Relaxed structures from a DFT study of HCN adsorbed on Ni/Si-terminated NiSi(111)

They can include metastable forms and reference structures, such as a clean host or a free molecule. Learned potentials proposed many of the starting structures, and made any amorphous part.

A slab (CHNNi42Si48), relaxed in rev-vdW-DF2 with the first 51 atoms held:
93
Lattice="12.2077 0 0 -3.6401 9.4845 0 0 0 22.5" pbc="T T F"
Si 10.925 0.632 6
Si 5.643 3.794 6
Si 0.36 6.955 6
Ni 10.224 2.833 6.214
Ni 4.942 5.995 6.214
Ni -0.341 9.156 6.214
Si 5.426 0.475 6.349
Si 0.144 3.637 6.349
Si 7.069 6.798 6.349
Si 1.746 1.488 6.425
Si 8.671 4.65 6.425
Si 3.389 7.811 6.425
Ni 3.874 2.291 6.56
Ni -1.409 5.453 6.56
Ni 5.516 8.614 6.56
Si 8.455 1.331 6.774
Si 3.172 4.492 6.774
Si -2.11 7.654 6.774
Ni 6.365 2.25 7.511
Ni 1.083 5.412 7.511
Ni 8.008 8.573 7.511
Ni -0.119 1.743 7.78
Ni 6.806 4.905 7.78
Ni 1.523 8.066 7.78
Si 9.998 2.662 8.517
Si 4.716 5.824 8.517
Si -0.567 8.985 8.517
Ni 2.372 1.702 8.731
Ni 9.297 4.863 8.731
Ni 4.015 8.025 8.731
Si 6.102 0.357 8.942
Si 4.499 2.505 8.866
Si 0.82 3.518 8.942
Si -0.783 5.667 8.866
Si 7.745 6.68 8.942
Si 6.142 8.828 8.866
Ni 8.229 1.16 9.077
Ni 2.947 4.321 9.077
Ni -2.336 7.483 9.077
Si 0.603 0.2 9.291
Si 7.528 3.361 9.291
Si 2.246 6.522 9.291
Ni 10.721 1.119 10.028
Ni 5.438 4.28 10.028
Ni 0.156 7.441 10.028
Ni 4.236 0.612 10.297
Ni -1.046 3.773 10.297
Ni 5.879 6.934 10.297
Si 2.147 1.531 11.033
Si 9.072 4.692 11.033
Si 3.789 7.854 11.033
Ni 1.457 3.724 11.21
Ni 8.365 6.865 11.219
Ni 6.694 0.56 11.362
Si 8.839 1.346 11.411
Si 3.583 4.505 11.405
Si -1.709 7.652 11.407
Si 5.178 2.373 11.503
Si -0.114 5.521 11.5
Si 6.83 8.69 11.461
Ni 0.38 0.007 11.573
Ni 7.312 3.17 11.596
Ni 2.021 6.325 11.577
Si -0.288 2.234 11.775
Si 6.587 5.392 11.79
Si 1.291 8.524 11.796
Ni 9.792 3.144 12.522
Ni -0.825 9.45 12.521
Ni 4.465 6.287 12.556
Ni 3.277 2.628 12.84
Ni 4.948 8.904 12.797
Ni -2.013 5.783 12.861
Si 1.259 3.471 13.614
Si 8.171 6.644 13.619
Ni 0.409 5.699 13.735
Ni 7.348 8.859 13.717
Ni 5.696 2.534 13.77
Si 7.917 3.471 13.911
Si 2.988 9.465 13.869
Si 0.917 0.03 13.957
Si 9.55 1.204 13.956
Ni -0.489 1.875 13.962
Si 4.192 4.4 14.046
Ni 6.369 5.098 13.992
Si 2.542 6.373 13.952
Si -1.111 7.578 14.049
Ni 1.098 8.18 14.005
Si 4.149 0.893 14.149
Si -1.097 4.066 14.238
Si 5.799 7.284 14.254
N 8.287 2.013 14.905
C 6.975 1.445 14.99
H 6.499 1.533 15.978

A slab (CHNNi42Si48), relaxed in rev-vdW-DF2 with the first 51 atoms held:
93
Lattice="12.2077 0 0 -3.6401 9.4845 0 0 0 22.5" pbc="T T F"
Si 10.925 0.632 6
Si 5.643 3.794 6
Si 0.36 6.955 6
Ni 10.224 2.833 6.214
Ni 4.942 5.995 6.214
Ni -0.341 9.156 6.214
Si 5.426 0.475 6.349
Si 0.144 3.637 6.349
Si 7.069 6.798 6.349
Si 1.746 1.488 6.425
Si 8.671 4.65 6.425
Si 3.389 7.811 6.425
Ni 3.874 2.291 6.56
Ni -1.409 5.453 6.56
Ni 5.516 8.614 6.56
Si 8.455 1.331 6.774
Si 3.172 4.492 6.774
Si -2.11 7.654 6.774
Ni 6.365 2.25 7.511
Ni 1.083 5.412 7.511
Ni 8.008 8.573 7.511
Ni -0.119 1.743 7.78
Ni 6.806 4.905 7.78
Ni 1.523 8.066 7.78
Si 9.998 2.662 8.517
Si 4.716 5.824 8.517
Si -0.567 8.985 8.517
Ni 2.372 1.702 8.731
Ni 9.297 4.863 8.731
Ni 4.015 8.025 8.731
Si 6.102 0.357 8.942
Si 4.499 2.505 8.866
Si 0.82 3.518 8.942
Si -0.783 5.667 8.866
Si 7.745 6.68 8.942
Si 6.142 8.828 8.866
Ni 8.229 1.16 9.077
Ni 2.947 4.321 9.077
Ni -2.336 7.483 9.077
Si 0.603 0.2 9.291
Si 7.528 3.361 9.291
Si 2.246 6.522 9.291
Ni 10.721 1.119 10.028
Ni 5.438 4.28 10.028
Ni 0.156 7.441 10.028
Ni 4.236 0.612 10.297
Ni -1.046 3.773 10.297
Ni 5.879 6.934 10.297
Si 2.147 1.531 11.033
Si 9.072 4.692 11.033
Si 3.789 7.854 11.033
Ni 1.439 3.707 11.234
Ni 8.356 6.875 11.229
Ni 6.717 0.567 11.253
Si 8.858 1.342 11.418
Si 3.576 4.506 11.414
Si -1.729 7.647 11.4
Si 5.17 2.377 11.478
Si -0.123 5.514 11.491
Si 6.816 8.69 11.492
Ni 0.386 0.006 11.588
Ni 7.298 3.167 11.588
Ni 2.018 6.319 11.568
Si -0.337 2.227 11.793
Si 6.61 5.389 11.795
Si 1.352 8.546 11.803
Ni -0.78 9.425 12.422
Ni 4.482 6.295 12.543
Ni 9.753 3.136 12.554
Ni 3.267 2.606 12.84
Ni -1.998 5.783 12.898
Ni 4.939 8.937 12.863
Si 1.257 3.425 13.634
Si 6.53 0.261 13.656
Ni 5.699 2.489 13.733
Ni 0.451 5.653 13.726
Si 8.195 6.593 13.656
Ni 7.428 8.845 13.714
Si 7.837 3.201 13.945
Si 2.588 6.358 13.936
Si 0.98 0.188 13.993
Si 9.496 1.227 14.037
Ni -0.525 1.887 13.99
Si 4.206 4.388 14.016
Ni 6.408 5.012 13.976
Si -0.979 7.524 13.981
Ni 1.168 8.161 14.017
Si 4.111 0.923 14.196
Si 5.869 7.237 14.212
Si -1.105 4.077 14.253
N -1.62 8.762 15.142
C -0.239 9.193 15.41
H 0.085 9.002 16.438
